Relaxed structures from a DFT study of these cases:
- the reaction Mo(CO)6 → Mo(CO)5* + CO on Cu2O(100) with 5.6 bridging OH per nm² (a model of copper's native oxide)
- Mo(CO)6 adsorbed on Cu2O(100) with 5.6 bridging OH per nm² (a model of copper's native oxide)

They can include metastable forms and reference structures, such as a clean host or a free molecule. Learned potentials proposed many of the starting structures, and made any amorphous part.

A slab (C5Cu64H16MoO45), relaxed in r2SCAN+rVV10 with the first 56 atoms held:
131
Lattice="11.9648 0 0 0 11.9648 0 0 0 30" pbc="T T F"
H 2.984 0.804 6.008
H 8.967 0.816 6.012
H 5.975 3.802 6.002
H 11.955 3.81 6.005
H 2.991 6.791 6.003
H 8.97 6.787 6
H 5.982 9.79 6.003
H 11.963 9.783 6.015
O 5.976 2.989 6.521
O 11.957 2.994 6.521
O 2.989 5.976 6.522
O 8.971 5.975 6.521
O 5.98 8.975 6.521
O 11.962 8.967 6.53
O 2.984 11.954 6.526
O 8.966 11.963 6.525
Cu 1.565 0.014 7.71
Cu 4.402 0.014 7.711
Cu 7.549 0.019 7.712
Cu 10.384 0.017 7.71
Cu 1.411 3.013 7.706
Cu 4.558 3.011 7.706
Cu 7.394 3.013 7.707
Cu 10.54 3.014 7.707
Cu 1.57 6.001 7.707
Cu 4.406 5.999 7.709
Cu 7.552 5.999 7.706
Cu 10.388 6.001 7.708
Cu 1.416 8.988 7.714
Cu 4.563 8.997 7.707
Cu 7.397 8.995 7.708
Cu 10.542 8.988 7.713
O 5.975 0.001 8.656
O 2.984 2.989 8.651
O 8.967 2.991 8.653
O 5.98 5.982 8.652
O 11.962 5.983 8.652
O 2.992 8.972 8.655
O 8.968 8.971 8.656
O 11.957 11.963 8.655
Cu 2.983 1.487 9.713
Cu 5.978 1.505 9.71
Cu 8.969 1.488 9.714
Cu 11.959 1.503 9.708
Cu 2.985 4.491 9.708
Cu 5.98 4.481 9.716
Cu 8.97 4.493 9.71
Cu 11.96 4.482 9.714
Cu 2.989 7.469 9.715
Cu 5.978 7.486 9.708
Cu 8.969 7.469 9.718
Cu 11.961 7.485 9.71
Cu 2.986 10.476 9.71
Cu 5.977 10.463 9.717
Cu 8.969 10.476 9.71
Cu 11.958 10.46 9.715
O 0.018 2.989 10.788
O 5.92 2.991 10.789
O 2.992 5.977 10.791
O 8.955 5.98 10.789
O 6.044 8.97 10.794
O 11.951 8.97 10.792
O 2.989 11.962 10.792
O 8.954 11.96 10.787
Cu 7.426 2.987 11.838
Cu 10.469 2.986 11.831
Cu 1.51 8.969 11.819
Cu 4.535 8.968 11.841
Cu 1.494 0.03 11.861
Cu 10.445 0.021 11.856
Cu 1.483 2.986 11.902
Cu 4.451 2.986 11.895
Cu 1.497 5.942 11.859
Cu 4.482 5.976 11.869
Cu 7.471 5.979 11.871
Cu 10.448 5.951 11.856
Cu 7.52 8.968 11.904
Cu 10.497 8.968 11.917
Cu 4.48 11.96 11.869
Cu 7.47 11.958 11.87
O 11.949 0.051 12.91
O 8.948 2.985 12.86
O 11.953 5.92 12.909
O 5.978 5.977 12.938
O 3.015 8.968 12.877
O 5.978 11.96 12.937
O 2.97 2.985 12.985
O 9.011 8.968 12.995
Cu 8.923 1.439 13.845
Cu 8.928 4.531 13.845
Cu 3.025 7.404 13.845
Cu 0.082 7.523 13.789
Cu 0.083 10.414 13.789
Cu 3.025 10.533 13.845
Cu 2.972 1.401 13.911
Cu 5.964 1.567 13.886
Cu 11.869 1.593 13.902
Cu 5.964 4.405 13.887
Cu 11.87 4.379 13.9
Cu 2.97 4.57 13.911
Cu 9.019 7.375 13.91
Cu 5.941 7.546 13.887
Cu 5.942 10.391 13.887
Cu 9.014 10.56 13.912
O 8.864 0.042 15.046
O 8.87 5.929 15.045
O 0.383 8.968 14.954
O 5.828 8.969 15.048
O 5.889 2.986 15.066
O 11.678 2.986 15.09
O 2.905 6.017 15.059
H 1.345 8.968 15.09
O 2.908 11.92 15.06
H 6.664 2.986 15.641
H 3.673 11.919 15.649
H 9.602 0.126 15.662
H 9.61 5.845 15.659
H 3.667 6.017 15.65
H 6.571 8.968 15.667
H 0.394 2.987 15.773
O 8.321 8.954 16.724
C 9.475 8.952 16.718
O 11.361 0.178 17.11
O 11.407 5.767 17.095
C 11.463 6.914 17.078
Mo 11.471 8.957 17.093
C 11.433 10.996 17.09
C 1.43 8.975 17.825
O 2.453 8.99 18.336
C 10.891 8.947 18.966
O 10.554 8.942 20.067
